Relaxed structures from a DFT study of these cases:
- Sn on Ga's site near the interface of amorphous Al2O3 on amorphous InGa3Zn2O8
- Sn on Ga's site with added H near the interface of amorphous Al2O3 on amorphous InGa3Zn2O8

They can include metastable forms and reference structures, such as a clean host or a free molecule. Learned potentials proposed many of the starting structures, and made any amorphous part.

A periodic cell (Al52Ga29HIn10O158SnZn20, charge +1, net moment 1 μB), relaxed in r2SCAN:
271
Lattice="11 0 0 0 11 0 0 0 25.3497" pbc="T T T"
Ga 8.375 3.887 0.228
O 7.874 9.384 0.245
O 0.298 9.914 0.295
In 2.523 3.904 0.431
Zn 7.551 0.33 0.694
Zn 3.624 0.685 0.677
O 5.642 7.204 0.788
Ga 5.555 5.229 0.944
Ga 9.599 9.096 0.927
Ga 3.438 7.336 1.003
O 5.805 3.184 1.207
O 8.959 5.444 1.172
O 3.698 5.469 1.17
In 10.984 6.192 1.238
O 1.521 7.726 1.204
O 8.98 2.809 1.63
O 3.004 2.296 1.679
Zn 10.922 2.887 1.682
O 3.298 10.125 1.742
O 0.392 1.009 1.759
Zn 1.457 9.686 1.907
O 6.276 0.341 2.172
O 9.002 10.554 2.159
O 0.791 4.472 2.321
O 9.869 7.796 2.324
Ga 6.032 2.081 2.614
O 6.022 5.477 2.787
Zn 8.319 6.407 2.765
O 3.929 7.826 2.779
Ga 10.332 0.383 3.13
O 7.27 7.986 3.127
Zn 8.638 3.697 3.256
Ga 5.629 7.262 3.262
In 7.299 10.002 3.445
Ga 2.804 1.999 3.451
Ga 3.856 9.881 3.457
O 0.384 9.824 3.612
O 4.637 2.53 3.856
Zn 4.741 4.569 3.851
O 0.942 6.724 3.885
O 7.266 2.431 3.957
Ga 10.696 8.071 3.963
Ga 1.257 4.821 4.072
O 2.848 0.342 4.157
O 10.023 1.785 4.317
O 8.723 5.235 4.312
Zn 2.788 7.141 4.296
O 5.43 9.806 4.402
O 1.745 2.95 4.574
O 3.106 5.215 4.673
O 2.966 8.904 5.043
O 8.542 10.652 5.018
O 5.2 7.209 5.127
Zn 1.598 10.317 5.149
Ga 8.323 1.516 5.213
Ga 5.483 2.482 5.543
O 5.89 4.282 5.587
O 10 7.976 5.634
Zn 10.7 2.915 5.837
O 0.511 4.701 5.817
Ga 4.657 8.823 5.918
O 6.675 1.251 6.205
In 7.798 4.983 6.201
Zn 4.777 5.844 6.359
O 8.771 2.876 6.496
In 2.43 3.845 6.511
Zn 10.717 6.309 6.588
O 4.048 2.425 6.725
In 9.096 9.53 6.717
O 0.543 10.224 6.715
O 4.559 10.432 6.948
O 7.048 9.163 7.336
Ga 6.327 10.832 7.311
O 0.929 2.477 7.44
O 9.15 5.752 7.511
O 1.323 7.003 7.485
O 6.279 5.973 7.641
O 3.635 5.071 7.727
Zn 1.352 0.598 7.76
O 4.212 8.041 7.757
Ga 0.813 8.682 7.813
O 8.851 0.242 8.09
Ga 4.391 1.854 8.427
In 8.009 2.188 8.452
O 10.066 8.773 8.471
Ga 3.734 9.77 8.502
O 6.061 1.051 8.747
Zn 2.843 6.645 8.736
O 3.069 0.663 8.8
In 6.121 7.745 8.763
Ga 5.372 4.776 8.895
O 7.066 3.944 9.044
O 1.986 9.418 8.983
Ga 0.348 2.743 9.213
Zn 8.752 5.042 9.235
O 9.622 3.198 9.541
O 4.439 3.232 9.637
O 0.252 0.857 9.67
O 1.575 3.969 9.832
Ga 9.578 10.948 9.804
O 4.77 6.258 9.934
O 5.175 9.664 9.853
Ga 9.413 7.926 9.953
O 7.653 7.496 10.091
O 9.893 6.216 10.447
Zn 1.927 10.991 10.359
Zn 6.279 0.4 10.627
O 8.188 1.01 10.569
O 2.018 6.891 10.626
H 4.563 9.491 10.622
Ga 3.036 3.316 10.824
O 9.834 9.495 10.979
In 0.643 5.382 11.197
O 3.053 9.769 11.371
O 2.407 1.696 11.458
In 9.153 2.563 11.717
Zn 7.934 6.247 11.742
Ga 4.437 6.228 11.767
Ga 2.207 8.242 11.895
O 5.259 1.048 12.11
O 0.005 3.498 12.081
O 3.519 4.59 12.067
O 8.208 4.394 12.156
O 6.108 6.572 12.442
Zn 3.616 0.215 12.583
O 10.281 0.995 12.78
Ga 1.03 1.56 12.759
Ga 9.907 9.18 12.846
O 3.561 7.45 12.931
O 8.516 7.91 12.91
O 0.655 8.351 12.994
Sn 6.559 8.478 13.233
O 0.601 5.665 13.283
O 1.922 0.059 13.493
Ga 6.242 1.696 13.52
O 8.079 2.068 13.685
O 6.027 3.557 13.703
Zn 4.186 4.071 13.784
Al 0.173 4.067 13.88
Al 7.822 4.055 13.855
O 6.718 10.44 13.89
O 1.401 2.78 14.025
Al 0.702 7.077 14.274
O 9.732 10.042 14.456
Ga 9.462 0.944 14.615
O 9.542 4.017 14.6
O 7.52 5.604 14.793
Al 3.761 7.507 14.801
O 4.239 5.715 14.983
O 5.783 7.684 15.038
O 3.401 9.322 15.059
Al 2.027 10.493 15.136
O 2.118 6.82 15.227
O 5.56 1.422 15.282
O 10.351 7.314 15.335
O 3.326 3.452 15.529
Al 6.554 10.972 15.546
Al 5.906 5.831 15.6
Al 8.787 6.525 15.725
Al 1.531 2.521 15.81
O 0.855 4.319 15.815
Al 2.566 5.15 15.834
O 10.597 1.927 15.882
O 2.357 0.965 16.045
Al 9.983 9.03 15.972
O 0.72 9.679 16.047
O 8.19 0.376 16.058
O 8.306 8.255 16.088
Al 4.827 2.769 16.236
Al 9.873 3.595 16.381
O 5.858 4.192 16.508
O 5.767 9.809 16.549
Al 6.652 8.249 16.742
Al 4.098 9.367 16.712
O 9.065 5.223 16.932
O 8.173 2.917 16.975
O 4.096 7.65 16.972
O 6.754 6.431 17.154
Al 7.393 4.472 17.361
Al 8.097 1.283 17.571
O 2.654 5.325 17.583
O 4.38 2.016 17.723
O 2.98 10.215 17.654
O 1.647 2.604 17.761
Al 1.222 9.656 17.778
Al 2.78 1.05 17.927
Al 2.948 6.992 18.14
O 10.287 9.165 18.116
O 10.435 3.512 18.193
O 1.495 7.986 18.229
O 6.626 0.659 18.329
Al 1.306 4.366 18.362
O 6.955 8.579 18.471
O 1.015 0.252 18.584
O 9.482 0.885 18.572
Al 0.047 1.849 18.553
O 0.238 5.765 18.608
Al 7.359 6.877 18.936
Al 9.574 5.098 18.952
Al 10.858 7.474 18.962
O 7.612 4.832 19.082
O 9.105 6.907 19.08
Al 5.224 1.599 19.246
Al 6.483 10.102 19.39
Al 9.566 10.283 19.371
O 3.489 0.954 19.697
O 4.838 9.383 19.671
O 3.567 6.822 19.764
O 6.073 2.952 20.145
O 2.011 4.267 20.073
O 6.071 6.481 20.096
O 8.065 10.105 20.241
O 0.602 1.934 20.26
Al 1.108 0.183 20.486
Al 6.255 4.74 20.531
O 5.83 0.502 20.635
Al 5.016 7.861 20.647
O 2.209 9.756 20.599
O 9.886 4.731 20.677
O 0.284 7.533 20.686
Al 3.881 10.488 20.69
Al 3.052 5.529 20.825
O 10.559 10.354 20.788
Al 1.43 3.062 21.26
O 4.482 4.647 21.41
Al 6.679 1.856 21.494
Al 0.142 5.858 21.535
Al 1.83 8.171 21.541
O 6.351 8.602 21.651
O 1.9 6.272 21.927
O 3.697 8.2 21.895
Al 7.716 9.588 21.907
O 8.36 2.367 21.981
O 7.293 4.909 22.039
Al 8.979 4.236 22.151
O 1.128 0.429 22.284
O 2.803 2.477 22.271
O 0.516 4.004 22.399
O 4.027 10.941 22.495
Al 10.741 10.2 22.601
Al 4.238 3.433 22.68
O 9.208 9.077 22.731
O 9.882 6.053 22.777
O 7.217 0.114 22.872
O 5.728 2.492 22.857
O 0.927 8.851 23.049
Al 2.6 0.847 23.054
Al 8.553 1.375 23.467
Al 6.676 5.785 23.458
O 5.099 6.404 23.503
Al 4.306 7.926 23.498
Al 5.487 10.807 23.534
Al 9.339 7.492 23.556
O 10.056 0.496 23.888
O 9.342 3.785 23.95
Al 0.106 3.994 24.074
O 7.675 7.126 24.068
O 5.467 9.155 24.178
O 4.124 3.512 24.443
O 2.18 0.574 24.708
O 2.973 8.03 24.652
Al 5.778 2.611 24.77
O 6.713 4.587 24.834
Al 1.145 8.404 24.789
O 5.202 0.877 24.907
O 7.61 1.938 24.874
O 0.991 5.191 25.002
O 10.356 7.719 24.999
O 0.578 2.621 25.092
Al 6.662 8.203 25.09
Al 0.471 0.771 25.233

A periodic cell (Al52Ga29HIn10O158SnZn20), relaxed in r2SCAN:
271
Lattice="11 0 0 0 11 0 0 0 25.3497" pbc="T T T"
Ga 8.367 3.884 0.234
O 7.886 9.385 0.234
O 0.294 9.925 0.302
In 2.516 3.916 0.438
Zn 7.606 0.343 0.698
Zn 3.622 0.675 0.676
O 5.649 7.203 0.781
Ga 5.549 5.236 0.95
Ga 9.603 9.095 0.931
Ga 3.423 7.348 1.013
O 8.963 5.445 1.137
O 5.806 3.183 1.214
O 3.694 5.482 1.16
In 10.981 6.196 1.206
O 1.513 7.739 1.2
O 8.981 2.792 1.616
O 3 2.291 1.654
Zn 10.922 2.883 1.7
O 3.3 10.111 1.729
O 0.374 1.004 1.804
Zn 1.45 9.727 1.919
O 6.287 0.324 2.131
O 9.009 10.562 2.136
O 0.801 4.484 2.282
O 9.874 7.78 2.309
Ga 6.032 2.052 2.603
O 6.02 5.476 2.787
Zn 8.313 6.362 2.751
O 3.935 7.826 2.773
O 7.29 7.971 3.106
Ga 10.291 0.38 3.193
Zn 8.678 3.576 3.305
Ga 5.638 7.267 3.26
Ga 2.801 1.977 3.424
In 7.309 9.995 3.425
Ga 3.858 9.853 3.452
O 0.378 9.821 3.611
O 4.635 2.481 3.837
Zn 4.779 4.512 3.858
O 0.997 6.735 3.872
Ga 10.724 8.053 3.931
O 7.253 2.361 3.968
Ga 1.28 4.83 4.029
O 2.831 0.322 4.126
O 9.957 1.858 4.318
O 8.72 5.176 4.276
Zn 2.843 7.143 4.35
O 5.45 9.805 4.356
O 1.738 2.956 4.507
O 3.128 5.198 4.64
O 8.67 10.643 4.916
O 5.207 7.221 5.107
O 3.026 8.915 5.054
Zn 1.623 10.274 5.149
Ga 8.273 1.461 5.285
Ga 5.482 2.358 5.535
O 5.881 4.186 5.582
O 9.991 7.92 5.577
Zn 10.637 2.951 5.84
O 0.507 4.698 5.764
Ga 4.768 8.887 5.947
In 7.773 4.961 6.146
O 6.642 1.093 6.182
Zn 4.79 5.831 6.298
In 2.426 3.825 6.441
O 8.698 2.843 6.572
Zn 10.732 6.302 6.553
In 9.031 9.445 6.634
O 4.003 2.392 6.665
O 0.508 10.213 6.672
O 4.599 10.477 6.984
O 6.985 9.033 7.076
O 0.923 2.46 7.347
O 9.163 5.689 7.429
O 1.315 7.012 7.46
O 3.624 5.06 7.641
O 6.293 5.901 7.582
Ga 6.391 10.759 7.559
Zn 1.417 0.573 7.663
O 4.246 8.045 7.707
Ga 0.785 8.691 7.791
O 8.559 0.124 8.056
Ga 4.349 1.868 8.376
O 10.006 8.723 8.405
In 7.935 2.277 8.569
Zn 2.908 6.722 8.588
Ga 3.838 9.764 8.582
O 6.06 1.261 8.742
In 6.182 7.744 8.705
O 3.053 0.676 8.795
Ga 5.311 4.801 8.846
O 2.026 9.39 8.91
Ga 0.314 2.69 9.107
Zn 8.919 5.099 9.206
O 0.181 0.788 9.431
O 7.049 4.127 9.399
O 5.584 9.761 9.446
O 9.62 3.192 9.52
O 4.38 3.272 9.58
Ga 9.511 10.874 9.694
O 1.524 3.889 9.791
O 4.711 6.329 9.78
Ga 9.414 7.817 9.934
O 7.696 7.129 10.033
O 10.199 6.209 10.253
Zn 1.816 10.979 10.274
O 8.182 1.001 10.511
Zn 6.241 0.272 10.56
Ga 2.991 3.253 10.787
O 2.231 6.859 10.761
O 9.714 9.424 10.864
Zn 7.12 5.402 11.146
In 0.754 5.301 11.229
O 3.029 9.841 11.236
O 2.432 1.633 11.431
Ga 4.029 6.281 11.543
In 9.227 2.399 11.728
Ga 2.238 8.381 11.933
O 3.25 4.554 12.049
O 5.378 1.013 12.104
O 0.043 3.35 12.129
O 8.349 4.302 12.132
O 10.546 0.538 12.227
O 5.684 5.857 12.283
Zn 3.692 0.21 12.463
H 8.799 7.567 12.586
Ga 1.085 1.434 12.737
Ga 10.149 9.707 12.75
O 3.587 7.56 12.93
O 0.658 8.43 12.97
O 8.685 8.363 13.122
Sn 6.474 8.708 13.141
O 0.477 5.63 13.276
Zn 4.754 4.452 13.358
O 2.06 0.003 13.512
Ga 6.4 1.518 13.573
O 8.326 1.812 13.657
O 6.284 3.404 13.731
Al 7.925 4.142 13.835
Al 0.153 3.998 13.914
O 1.141 2.535 14.146
O 6.689 10.558 14.069
Al 0.682 7.087 14.211
O 9.855 10.243 14.544
O 9.523 3.926 14.652
O 7.563 5.686 14.746
Al 3.787 7.506 14.758
O 4.287 5.702 14.922
Ga 9.375 0.979 14.999
O 5.807 7.724 15.043
O 2.13 6.784 15.129
O 3.429 9.291 15.124
Al 2.091 10.484 15.17
O 5.562 1.494 15.348
O 10.367 7.329 15.325
O 3.251 3.446 15.56
Al 5.931 5.907 15.592
Al 6.466 0.048 15.735
O 0.823 4.304 15.774
Al 2.596 5.128 15.768
Al 8.788 6.588 15.767
Al 1.609 2.54 15.866
Al 10.042 9.05 15.926
O 2.366 0.95 16.1
O 8.36 8.329 16.124
O 0.778 9.647 16.074
O 10.541 1.908 16.174
Al 4.78 2.846 16.225
O 8.117 0.369 16.261
Al 9.894 3.636 16.449
O 5.857 4.261 16.493
O 5.729 9.803 16.648
Al 6.694 8.294 16.744
Al 4.081 9.3 16.784
O 9.072 5.25 16.935
O 4.103 7.586 17.008
O 8.155 2.947 17.058
O 6.826 6.473 17.137
Al 7.382 4.512 17.37
O 2.619 5.322 17.542
Al 8.057 1.347 17.725
O 4.371 2.076 17.744
O 2.99 10.206 17.707
O 1.651 2.625 17.788
Al 1.232 9.658 17.815
Al 2.787 1.057 17.947
O 10.445 3.562 18.243
Al 2.932 6.955 18.15
O 10.32 9.187 18.181
O 1.508 7.986 18.259
O 6.569 0.676 18.38
Al 1.306 4.379 18.385
Al 0.035 1.857 18.504
O 6.963 8.594 18.496
O 1.009 0.266 18.588
O 0.249 5.791 18.648
O 9.456 0.921 18.676
Al 9.582 5.125 18.981
Al 7.366 6.9 18.956
Al 10.866 7.501 18.992
O 7.606 4.869 19.093
O 9.111 6.928 19.103
Al 5.192 1.627 19.269
Al 6.462 10.105 19.424
Al 9.561 10.295 19.407
O 3.479 0.971 19.714
O 4.821 9.388 19.687
O 3.56 6.81 19.777
O 2.016 4.279 20.09
O 6.065 6.497 20.103
O 0.595 1.952 20.242
O 6.079 2.965 20.157
O 8.05 10.126 20.265
Al 1.089 0.21 20.49
Al 6.252 4.756 20.541
O 2.193 9.778 20.616
O 5.799 0.515 20.671
O 9.876 4.751 20.7
O 0.276 7.548 20.721
Al 5.002 7.866 20.654
Al 3.868 10.501 20.706
O 10.551 10.369 20.82
Al 3.046 5.536 20.852
Al 1.424 3.06 21.259
O 4.482 4.654 21.42
Al 6.67 1.862 21.508
Al 0.14 5.865 21.559
Al 1.821 8.191 21.559
O 6.342 8.621 21.651
O 3.687 8.21 21.902
Al 7.71 9.601 21.926
O 8.352 2.375 21.981
O 7.289 4.92 22.047
O 1.895 6.283 21.951
Al 8.971 4.241 22.162
O 1.113 0.466 22.292
O 2.802 2.487 22.278
O 0.512 4.001 22.402
O 4.008 10.942 22.512
Al 10.738 10.223 22.621
Al 4.234 3.443 22.691
O 9.204 9.086 22.742
O 9.88 6.052 22.803
O 7.211 0.128 22.885
O 5.725 2.508 22.866
Al 2.588 0.861 23.069
O 0.931 8.881 23.064
Al 8.552 1.398 23.473
Al 6.669 5.792 23.468
O 5.094 6.415 23.49
Al 4.304 7.937 23.505
Al 5.479 10.818 23.539
Al 9.334 7.5 23.562
O 10.045 0.507 23.905
O 9.336 3.765 23.949
Al 0.101 3.982 24.076
O 7.669 7.134 24.065
O 5.469 9.164 24.182
O 4.119 3.527 24.45
O 2.163 0.576 24.719
O 2.974 8.042 24.656
Al 5.768 2.619 24.779
O 6.705 4.591 24.838
Al 1.149 8.426 24.799
O 5.179 0.894 24.897
O 7.599 1.947 24.875
O 0.992 5.19 24.978
O 10.361 7.731 24.992
O 0.565 2.619 25.108
Al 6.665 8.212 25.096
Al 0.46 0.777 25.262

A periodic cell (Al52Ga29HIn10O158SnZn20, charge +2), relaxed in r2SCAN:
271
Lattice="11 0 0 0 11 0 0 0 25.3497" pbc="T T T"
Ga 8.358 3.882 0.223
O 7.862 9.386 0.24
O 0.284 9.908 0.289
In 2.513 3.907 0.433
Zn 7.534 0.328 0.693
Zn 3.601 0.689 0.677
O 5.612 7.205 0.759
Ga 5.543 5.233 0.947
Ga 9.588 9.098 0.922
Ga 3.435 7.34 1.007
O 5.798 3.191 1.208
O 8.947 5.441 1.163
O 3.687 5.468 1.178
In 10.975 6.189 1.235
O 1.513 7.723 1.204
O 8.973 2.807 1.624
O 2.995 2.3 1.681
Zn 10.919 2.883 1.68
O 3.298 10.118 1.736
O 0.387 1.005 1.75
Zn 1.455 9.687 1.894
O 6.273 0.354 2.184
O 8.996 10.553 2.157
O 0.781 4.472 2.329
O 9.864 7.798 2.321
Ga 6.034 2.096 2.618
Zn 8.308 6.425 2.742
O 6.019 5.496 2.788
O 3.928 7.83 2.791
Ga 10.329 0.384 3.122
O 7.259 8 3.112
Zn 8.639 3.725 3.233
Ga 5.625 7.274 3.289
Ga 3.864 9.889 3.45
In 7.3 10.013 3.448
Ga 2.811 2.013 3.456
O 0.389 9.831 3.604
O 4.641 2.555 3.862
Zn 4.739 4.59 3.853
O 0.942 6.731 3.894
O 7.267 2.462 3.961
Ga 10.699 8.081 3.952
Ga 1.258 4.83 4.074
O 2.868 0.354 4.152
O 10.041 1.791 4.309
O 8.74 5.261 4.289
Zn 2.782 7.155 4.309
O 5.432 9.815 4.409
O 1.753 2.961 4.588
O 3.11 5.229 4.692
O 8.542 10.677 5.016
O 2.968 8.915 5.057
Zn 1.605 10.337 5.128
Ga 8.343 1.546 5.2
O 5.214 7.227 5.154
Ga 5.506 2.515 5.54
O 5.907 4.316 5.59
O 10.028 8.014 5.635
Zn 10.745 2.916 5.821
O 0.53 4.719 5.829
Ga 4.654 8.842 5.924
O 6.7 1.29 6.215
In 7.828 5.009 6.173
Zn 4.806 5.859 6.387
O 8.804 2.909 6.481
In 2.461 3.889 6.516
Zn 10.749 6.346 6.568
O 4.077 2.463 6.737
In 9.125 9.568 6.709
O 0.59 10.276 6.719
O 4.574 10.444 6.96
O 7.086 9.2 7.349
Ga 6.342 10.856 7.293
O 0.975 2.508 7.451
O 9.167 5.805 7.482
O 1.346 7.044 7.477
Zn 1.43 0.638 7.75
O 6.315 5.987 7.661
O 3.66 5.108 7.769
O 4.244 8.059 7.801
Ga 0.86 8.731 7.796
O 8.915 0.284 8.076
Ga 4.432 1.887 8.432
In 8.038 2.205 8.42
O 10.116 8.835 8.465
Ga 3.78 9.792 8.532
O 6.096 1.07 8.743
Zn 2.847 6.683 8.738
O 3.118 0.691 8.827
In 6.173 7.772 8.76
Ga 5.424 4.8 8.92
O 2.027 9.442 8.995
O 7.113 3.954 9.065
Ga 0.39 2.762 9.217
Zn 8.812 5.039 9.175
O 9.659 3.21 9.535
O 0.303 0.89 9.701
O 4.487 3.256 9.653
Ga 9.636 10.971 9.781
O 1.597 3.994 9.873
Ga 9.492 7.955 9.93
O 5.225 9.695 9.892
O 4.899 6.277 10.002
O 7.723 7.581 10.076
Zn 1.967 0.007 10.369
O 9.927 6.227 10.411
Zn 6.324 0.408 10.614
O 8.228 1.008 10.565
O 2.021 6.918 10.629
H 4.604 9.516 10.652
Ga 3.081 3.359 10.83
O 9.933 9.523 10.967
In 0.656 5.406 11.219
O 3.092 9.781 11.395
O 2.452 1.739 11.487
Zn 7.975 6.275 11.601
In 9.15 2.59 11.684
Ga 4.561 6.29 11.814
Ga 2.252 8.245 11.908
O 5.314 1.044 12.125
O 10.984 3.52 12.107
O 8.19 4.442 12.127
O 3.608 4.641 12.062
O 6.228 6.847 12.432
Zn 3.638 0.246 12.588
Ga 1.035 1.589 12.749
O 10.283 0.997 12.787
Ga 10.042 9.253 12.816
O 3.593 7.437 12.948
O 8.764 7.842 12.872
O 0.729 8.382 13.056
O 0.567 5.694 13.313
O 1.926 0.079 13.48
Ga 6.201 1.894 13.461
O 8.045 2.107 13.632
O 6.003 3.705 13.722
Sn 7.011 8.175 13.726
Zn 4.082 4.085 13.807
Al 7.83 4.137 13.827
O 6.625 10.089 13.825
Al 0.155 4.087 13.903
O 1.398 2.804 14.024
Al 0.668 7.096 14.328
O 9.692 10.028 14.447
Ga 9.443 0.949 14.583
O 9.506 4.056 14.615
O 7.487 5.703 14.759
Al 3.733 7.494 14.79
O 4.194 5.691 15.027
O 5.685 7.597 15.134
O 3.376 9.296 15.077
Al 2.016 10.486 15.115
O 5.532 1.376 15.156
O 2.099 6.824 15.261
O 10.318 7.313 15.431
Al 6.497 10.88 15.393
O 3.314 3.427 15.541
Al 5.858 5.756 15.664
O 10.562 1.923 15.842
Al 1.514 2.513 15.807
O 0.841 4.314 15.819
Al 8.771 6.479 15.793
Al 2.536 5.145 15.864
O 8.134 8.23 15.895
O 8.105 0.359 15.955
O 2.336 0.954 16.034
Al 9.958 9.044 15.991
O 0.701 9.676 16.016
Al 4.811 2.699 16.207
Al 9.826 3.551 16.393
O 5.856 4.124 16.509
O 5.74 9.801 16.523
Al 4.071 9.366 16.729
Al 6.521 8.194 16.807
O 9.012 5.162 16.95
O 8.139 2.857 16.973
O 4.13 7.663 17.066
O 6.741 6.375 17.185
Al 7.363 4.391 17.422
Al 8.041 1.206 17.52
O 2.646 5.317 17.606
O 4.378 1.951 17.692
Al 1.199 9.645 17.748
O 2.942 10.207 17.651
O 1.623 2.585 17.755
Al 2.755 1.033 17.925
O 10.208 9.139 18.024
O 10.397 3.472 18.191
Al 2.929 6.989 18.171
O 1.458 7.976 18.211
O 6.602 0.608 18.335
Al 1.297 4.341 18.375
O 9.451 0.836 18.503
O 6.956 8.543 18.478
O 0.973 0.226 18.57
Al 0.009 1.819 18.554
O 0.211 5.727 18.576
Al 10.844 7.429 18.947
Al 9.56 5.057 18.967
Al 7.341 6.834 18.969
O 7.6 4.793 19.118
O 9.09 6.875 19.051
Al 5.206 1.557 19.242
Al 9.541 10.257 19.342
Al 6.461 10.066 19.421
O 4.806 9.354 19.647
O 3.463 0.935 19.686
O 3.525 6.808 19.795
O 6.045 2.915 20.14
O 1.981 4.251 20.084
O 6.031 6.443 20.096
O 8.057 10.101 20.235
O 0.574 1.909 20.251
Al 1.089 0.155 20.473
O 5.796 0.465 20.635
Al 6.213 4.703 20.558
Al 4.988 7.84 20.647
O 2.19 9.735 20.584
O 9.877 4.713 20.684
O 0.277 7.494 20.666
Al 3.863 10.464 20.689
O 10.546 10.313 20.755
Al 3.025 5.505 20.85
Al 1.399 3.034 21.264
O 4.454 4.612 21.411
Al 6.66 1.816 21.499
Al 1.816 8.155 21.539
Al 0.131 5.835 21.557
O 6.351 8.6 21.589
O 3.683 8.21 21.895
Al 7.704 9.585 21.903
O 8.34 2.358 21.97
O 7.269 4.894 22.043
O 1.883 6.263 21.951
Al 8.952 4.219 22.151
O 1.101 0.409 22.268
O 2.775 2.454 22.268
O 0.504 3.995 22.401
O 4.004 10.931 22.491
Al 10.719 10.183 22.588
Al 4.213 3.4 22.683
O 9.191 9.067 22.724
O 9.858 6.039 22.78
O 7.196 0.119 22.853
O 5.706 2.466 22.854
Al 2.572 0.824 23.048
O 0.906 8.835 23.039
Al 8.544 1.383 23.466
Al 6.656 5.782 23.458
O 5.08 6.402 23.461
Al 4.288 7.923 23.498
Al 5.465 10.814 23.533
Al 9.323 7.483 23.558
O 10.04 0.487 23.877
O 9.325 3.76 23.943
Al 0.09 3.981 24.077
O 7.655 7.127 24.06
O 5.466 9.152 24.149
O 4.108 3.499 24.443
O 2.161 0.56 24.703
O 2.961 8.031 24.652
Al 5.762 2.606 24.774
O 6.696 4.588 24.832
Al 1.133 8.398 24.785
O 5.188 0.871 24.916
O 7.592 1.934 24.871
O 0.974 5.181 25.001
O 10.342 7.713 24.997
O 0.566 2.611 25.088
Al 6.65 8.208 25.084
Al 0.454 0.763 25.228
